Relaxed structures from a DFT study of the gas-phase ligand exchange AlH(CH3)2 + SiH3N(CH3)2 → AlH(N(CH3)2)(CH3) + SiH3CH3

They can include metastable forms and fragments. Learned potentials proposed many of the starting structures.

A free molecule (1 Al, 3 C, 10 H and 1 N atoms, singlet), relaxed in ωB97X-D3(BJ):
15
pbc="F F F"
Al 0.234 -1.137 -0.621
C 1.349 -0.506 -2.092
H 0.815 0.234 -2.714
H 1.665 -1.328 -2.754
H 2.262 -0.008 -1.722
C -0.108 1.454 0.513
H -1.039 2.047 0.424
H 0.417 1.803 1.423
H 0.527 1.696 -0.353
N -0.383 0.03 0.566
C -1.217 -0.333 1.696
H -0.74 -0.063 2.659
H -2.198 0.18 1.661
H -1.404 -1.418 1.705
H -0.179 -2.653 -0.39

The reactants' complex (1 Al, 4 C, 16 H, 1 N and 1 Si atoms, singlet), relaxed in ωB97X-D3(BJ):
23
pbc="F F F"
Al 0.055 0.935 -0.866
C 1.784 1.71 -0.313
H 1.763 2.113 0.715
H 2.028 2.563 -0.972
H 2.64 1.016 -0.38
C -1.55 1.981 -0.389
H -1.647 2.138 0.701
H -1.475 2.989 -0.835
H -2.5 1.549 -0.748
H 0.05 0.176 -2.296
C -1.538 -1.195 0.294
H -2.095 -0.459 0.89
H -1.961 -1.21 -0.72
H -1.657 -2.193 0.752
N -0.113 -0.803 0.229
C 0.442 -0.615 1.585
H 0.283 -1.512 2.207
H 1.518 -0.406 1.522
H -0.047 0.246 2.067
Si 0.825 -2.003 -0.711
H 1.055 -3.147 0.217
H 2.121 -1.408 -1.09
H 0.022 -2.463 -1.858
